Relaxed structures: Fm-3m CdF2(110) on P-4m2 Ga2AsP(001) [zincblende (100)]

3 cells of CdF2(110) on 4 of Ga2AsP(001), with [001] along [110]; the film is strained by +2.9% and −3.0% in the plane and +0.7% along its normal. The learned potential PET-MAD placed the film on the substrate, for up to three pairs of terminations. DFT then relaxed up to 6 Å on each side of the interface, with the rest of the substrate held and the rest of the film rigid, and the same atoms of each slab alone.

The interface (16 As, 30 Cd, 60 F, 32 Ga and 16 P atoms), relaxed in r2SCAN+rVV10:
154
Lattice="3.9122 3.9122 0 -7.8245 7.8245 0 0 0 53.76" pbc="T T F"
Ga -1.956 3.915 7.06
Ga -5.868 7.827 7.06
As 0.32 3.918 7.173
As 3.59 3.916 7.179
As -3.592 7.83 7.173
As -0.322 7.828 7.179
Ga -0.001 1.961 8.701
Ga -3.913 5.873 8.701
Ga 0.001 5.872 8.705
Ga -3.911 9.784 8.705
P -1.954 1.963 10.078
P -5.866 5.875 10.078
P -1.957 5.862 10.078
P -5.869 9.774 10.078
Ga -1.956 3.912 11.409
Ga 1.956 3.912 11.409
Ga -5.868 7.824 11.409
Ga -1.956 7.824 11.409
As 0 0 12.848
As -3.912 3.912 12.848
As 0 3.912 12.848
As -3.912 7.824 12.848
Ga 0 1.956 14.287
Ga -3.912 5.868 14.287
Ga 0 5.868 14.287
Ga -3.912 9.781 14.287
P -1.956 1.956 15.629
P 1.956 1.956 15.629
P -5.868 5.868 15.629
P -1.956 5.868 15.629
Ga -1.956 3.912 16.97
Ga 1.956 3.912 16.97
Ga -5.868 7.824 16.97
Ga -1.956 7.824 16.97
As 0 0 18.409
As -3.912 3.912 18.409
As 0 3.912 18.409
As -3.912 7.824 18.409
Ga 0 1.956 19.848
Ga -3.912 5.868 19.848
Ga 0 5.868 19.848
Ga -3.912 9.781 19.848
P -1.956 1.956 21.19
P 1.956 1.956 21.19
P -5.868 5.868 21.19
P -1.956 5.868 21.19
Ga -1.964 3.909 22.539
Ga 1.956 3.912 22.533
Ga -5.86 7.828 22.54
Ga -1.957 7.824 22.52
As -0.001 3.932 23.973
As -3.893 7.825 23.965
As -0.02 7.823 23.963
As -3.912 11.716 23.974
Ga -0.001 1.956 25.372
Ga -3.913 5.867 25.4
Ga -0.105 5.888 25.429
Ga -3.808 9.761 25.433
P -1.98 2.022 26.697
P -5.847 9.716 26.698
P -2.027 5.698 26.817
P -5.796 6.034 26.821
Ga -1.959 7.821 27.634
Ga 1.951 3.913 27.709
Cd -1.683 3.411 28.728
Cd -6.158 8.33 28.727
F -0.519 7.654 28.927
F -3.401 7.991 28.923
F 0.634 3.715 29.044
F 3.265 4.112 29.048
Cd -3.927 5.87 29.558
F -1.908 5.175 29.924
F -5.944 6.569 29.927
F 1.58 6.215 30.64
F -5.515 9.438 30.64
Cd 1.943 3.914 31.162
Cd -0.644 6.456 31.283
Cd -3.293 9.195 31.285
F -3.037 6.973 31.361
F -0.907 8.678 31.36
F -0.166 4.279 31.53
F -3.776 11.371 31.538
F 1.118 2.821 33.127
F 2.764 5.009 33.129
F 0.398 7.39 33.139
F -4.338 8.264 33.14
Cd -1.26 3.298 33.18
F -1.682 5.583 33.204
Cd -3.926 5.87 33.198
Cd -6.591 8.444 33.181
F -2.256 10.07 33.206
F -2.287 2.293 35.084
Cd 1.944 3.913 35.084
F -0.347 4.233 35.084
F -4.895 4.901 35.084
Cd -0.664 6.521 35.084
F -2.955 6.841 35.084
F -7.503 7.509 35.084
Cd -3.273 9.13 35.084
F -5.563 9.449 35.084
F 0.974 2.945 36.998
Cd -1.317 3.261 36.998
F 2.913 4.885 36.998
F -1.635 5.553 36.998
Cd -3.925 5.869 36.998
F 0.305 7.493 36.998
F -4.243 8.161 36.998
Cd -6.533 8.477 36.998
F -2.303 10.101 36.998
F -2.287 2.293 38.912
Cd 1.944 3.913 38.911
F -0.347 4.233 38.911
F -4.895 4.901 38.912
Cd -0.664 6.521 38.911
F -2.955 6.841 38.911
F -7.503 7.509 38.912
Cd -3.273 9.13 38.911
F -5.563 9.449 38.911
F 0.974 2.945 40.826
Cd -1.317 3.261 40.825
F 2.913 4.885 40.825
F -1.635 5.553 40.826
Cd -3.925 5.869 40.825
F 0.305 7.493 40.825
F -4.243 8.161 40.826
Cd -6.533 8.477 40.825
F -2.303 10.101 40.825
F -2.285 2.291 42.738
Cd 1.945 3.912 42.703
F -0.345 4.23 42.734
F -4.893 4.899 42.738
Cd -0.663 6.52 42.703
F -2.953 6.838 42.734
F -7.502 7.507 42.738
Cd -3.272 9.128 42.703
F -5.561 9.446 42.734
F -0.98 0.99 44.605
F 0.956 2.925 44.609
F -3.588 3.598 44.605
F -1.653 5.533 44.609
F -6.196 6.207 44.605
F -4.261 8.141 44.609
Cd -1.317 3.262 44.757
Cd -3.925 5.87 44.757
Cd -6.533 8.478 44.757
Cd 1.943 3.916 46.397
Cd -0.665 6.525 46.397
Cd -3.273 9.133 46.397
F -0.285 4.293 46.603
F 1.561 6.147 46.603
F -2.894 6.901 46.603
F -1.047 8.755 46.603
F -5.502 9.509 46.603
F -3.656 11.363 46.603

The strained slab of Fm-3m CdF2(110) alone (30 Cd and 60 F atoms), relaxed in r2SCAN+rVV10:
90
Lattice="3.9122 3.9122 0 -7.8245 7.8245 0 0 0 30.72" pbc="T T F"
F -0.941 1.032 6.723
F 0.908 2.88 6.723
F -3.549 3.64 6.724
F -1.7 5.489 6.724
F -6.157 6.248 6.724
F -4.308 8.097 6.723
Cd -1.32 3.26 6.925
Cd -3.928 5.869 6.926
Cd -6.537 8.476 6.925
Cd 1.94 3.912 8.579
Cd -0.668 6.521 8.58
Cd -3.277 9.129 8.58
F -0.332 4.249 8.703
F 1.605 6.184 8.704
F -2.94 6.857 8.704
F -1.003 8.793 8.704
F -5.55 9.465 8.703
F -3.611 11.401 8.703
F 0.973 2.944 10.571
Cd -1.319 3.261 10.613
F 2.908 4.882 10.571
F -1.635 5.552 10.572
Cd -3.927 5.869 10.613
F 0.301 7.491 10.573
F -4.243 8.161 10.572
Cd -6.536 8.477 10.613
F -2.308 10.098 10.572
F -2.289 2.293 12.491
Cd 1.942 3.913 12.49
F -0.349 4.232 12.49
F -4.897 4.901 12.491
Cd -0.666 6.521 12.49
F -2.957 6.84 12.49
F -7.505 7.509 12.491
Cd -3.275 9.129 12.49
F -5.565 9.449 12.49
F 0.972 2.945 14.405
Cd -1.319 3.261 14.404
F 2.911 4.884 14.404
F -1.637 5.553 14.405
Cd -3.927 5.869 14.404
F 0.303 7.492 14.404
F -4.245 8.161 14.405
Cd -6.535 8.477 14.404
F -2.305 10.101 14.404
F -2.289 2.293 16.319
Cd 1.942 3.913 16.318
F -0.349 4.232 16.318
F -4.897 4.901 16.319
Cd -0.666 6.521 16.318
F -2.957 6.84 16.318
F -7.505 7.509 16.319
Cd -3.275 9.129 16.318
F -5.565 9.449 16.318
F 0.972 2.945 18.232
Cd -1.319 3.261 18.232
F 2.911 4.884 18.232
F -1.637 5.553 18.232
Cd -3.927 5.869 18.232
F 0.303 7.492 18.232
F -4.245 8.161 18.232
Cd -6.535 8.477 18.232
F -2.305 10.101 18.232
F -2.287 2.291 20.145
Cd 1.943 3.911 20.109
F -0.347 4.23 20.141
F -4.895 4.899 20.145
Cd -0.665 6.52 20.109
F -2.955 6.838 20.141
F -7.503 7.507 20.145
Cd -3.274 9.128 20.109
F -5.563 9.446 20.141
F -0.982 0.99 22.011
F 0.954 2.924 22.015
F -3.59 3.598 22.011
F -1.655 5.532 22.015
F -6.198 6.206 22.011
F -4.263 8.141 22.015
Cd -1.319 3.261 22.163
Cd -3.927 5.869 22.163
Cd -6.535 8.478 22.163
Cd 1.941 3.916 23.804
Cd -0.667 6.524 23.804
Cd -3.275 9.132 23.804
F -0.288 4.292 24.01
F 1.559 6.147 24.01
F -2.896 6.9 24.01
F -1.05 8.755 24.01
F -5.504 9.509 24.01
F -3.658 11.363 24.01

The interface (16 As, 30 Cd, 60 F, 32 Ga and 16 P atoms), relaxed in r2SCAN+rVV10:
154
Lattice="3.9122 3.9122 0 -7.8245 7.8245 0 0 0 53.76" pbc="T T F"
Ga -0.003 5.868 7.059
Ga -3.915 9.78 7.059
P -1.734 1.958 7.173
P 1.727 1.96 7.176
P -5.646 5.87 7.173
P -2.185 5.872 7.176
Ga -1.958 3.914 8.602
Ga 1.952 3.914 8.604
Ga -5.87 7.826 8.602
Ga -1.961 7.826 8.604
As -0.003 0.003 10.064
As -3.915 3.915 10.064
As -0.002 3.91 10.066
As -3.914 7.822 10.066
Ga 0 1.956 11.489
Ga -3.912 5.868 11.489
Ga 0 5.868 11.489
Ga -3.912 9.781 11.489
P -1.956 1.956 12.831
P 1.956 1.956 12.831
P -5.868 5.868 12.831
P -1.956 5.868 12.831
Ga -1.956 3.912 14.172
Ga 1.956 3.912 14.172
Ga -5.868 7.824 14.172
Ga -1.956 7.824 14.172
As 0 0 15.611
As -3.912 3.912 15.611
As 0 3.912 15.611
As -3.912 7.824 15.611
Ga 0 1.956 17.05
Ga -3.912 5.868 17.05
Ga 0 5.868 17.05
Ga -3.912 9.781 17.05
P -1.956 1.956 18.392
P 1.956 1.956 18.392
P -5.868 5.868 18.392
P -1.956 5.868 18.392
Ga -1.956 3.912 19.733
Ga 1.956 3.912 19.733
Ga -5.868 7.824 19.733
Ga -1.956 7.824 19.733
As 0 0 21.172
As -3.912 3.912 21.172
As 0 3.912 21.172
As -3.912 7.824 21.172
Ga 0 1.955 22.613
Ga -3.909 5.862 22.587
Ga -0.001 5.865 22.627
Ga -3.915 9.787 22.613
P -5.849 5.859 23.918
P -1.983 5.853 23.94
P -1.942 1.972 23.976
P 1.95 1.951 23.965
Ga -2.075 3.933 25.342
Ga 1.95 3.917 25.304
Ga -5.766 7.788 25.276
Ga -1.95 7.821 25.256
As -3.855 11.566 26.67
As -0.023 4.074 26.767
As -0.105 7.484 26.773
As -3.853 7.966 26.791
Ga -3.931 5.754 27.625
Ga 0.081 1.923 27.692
Cd -4.15 10.061 28.734
F -2.498 5.529 28.903
F -5.332 5.893 29.012
F -1.161 1.607 29.107
F 1.367 2.202 29.089
Cd 0.534 4.95 29.147
Cd -1.918 7.598 29.505
F 0.139 6.976 29.789
F -3.908 8.31 30.001
F -3.576 11.115 30.685
F -0.443 3.897 30.888
Cd -0.069 1.597 31.225
Cd -2.662 4.181 31.332
F -2.804 6.424 31.349
Cd -5.221 6.939 31.252
F 1.617 5.713 31.389
F -1.05 8.62 31.394
F -5.761 9.098 31.54
F 2.983 4.441 33.149
F -2.409 9.889 33.139
F 0.768 2.66 33.177
Cd 0.626 4.87 33.201
F -1.636 5.089 33.192
F 0.254 7.146 33.201
Cd -2.004 7.498 33.2
F -4.245 7.765 33.216
Cd -4.658 10.049 33.192
Cd -0.058 1.602 35.099
F -0.376 3.894 35.099
Cd -2.666 4.21 35.099
F 1.564 5.833 35.099
F -2.984 6.502 35.099
Cd -5.274 6.818 35.099
F -1.044 8.442 35.099
F -5.592 9.11 35.099
F -3.652 11.05 35.099
F 0.912 2.573 37.013
F 2.884 4.546 37.013
Cd 0.594 4.862 37.013
F -1.696 5.181 37.013
F 0.276 7.154 37.013
Cd -2.014 7.47 37.013
F -4.305 7.79 37.013
F -2.332 9.762 37.013
Cd -4.622 10.078 37.013
Cd -0.058 1.602 38.927
F -0.376 3.894 38.927
Cd -2.666 4.21 38.927
F 1.564 5.833 38.927
F -2.984 6.502 38.927
Cd -5.274 6.818 38.927
F -1.044 8.442 38.927
F -5.592 9.11 38.927
F -3.652 11.05 38.927
F 0.912 2.573 40.84
F 2.884 4.546 40.841
Cd 0.594 4.862 40.841
F -1.696 5.181 40.84
F 0.276 7.154 40.841
Cd -2.014 7.47 40.841
F -4.305 7.79 40.84
F -2.332 9.762 40.841
Cd -4.622 10.078 40.841
Cd -0.057 1.6 42.718
Cd -2.665 4.209 42.718
F 1.566 5.831 42.75
Cd -5.273 6.817 42.718
F -1.042 8.439 42.75
F -3.65 11.047 42.75
F -0.375 3.892 42.753
F -2.983 6.5 42.753
F -5.591 9.108 42.753
F 0.931 2.591 44.62
F 2.866 4.526 44.624
F -1.677 5.199 44.62
F 0.258 7.134 44.624
F -4.285 7.807 44.62
F -2.35 9.742 44.624
Cd 0.594 4.862 44.772
Cd -2.014 7.471 44.772
Cd -4.622 10.079 44.772
Cd -0.059 1.605 46.412
Cd -2.667 4.213 46.412
Cd -5.275 6.821 46.412
F -0.441 3.836 46.618
F 1.625 5.894 46.619
F -3.049 6.444 46.618
F -0.983 8.502 46.619
F -5.657 9.052 46.618
F -3.591 11.11 46.619
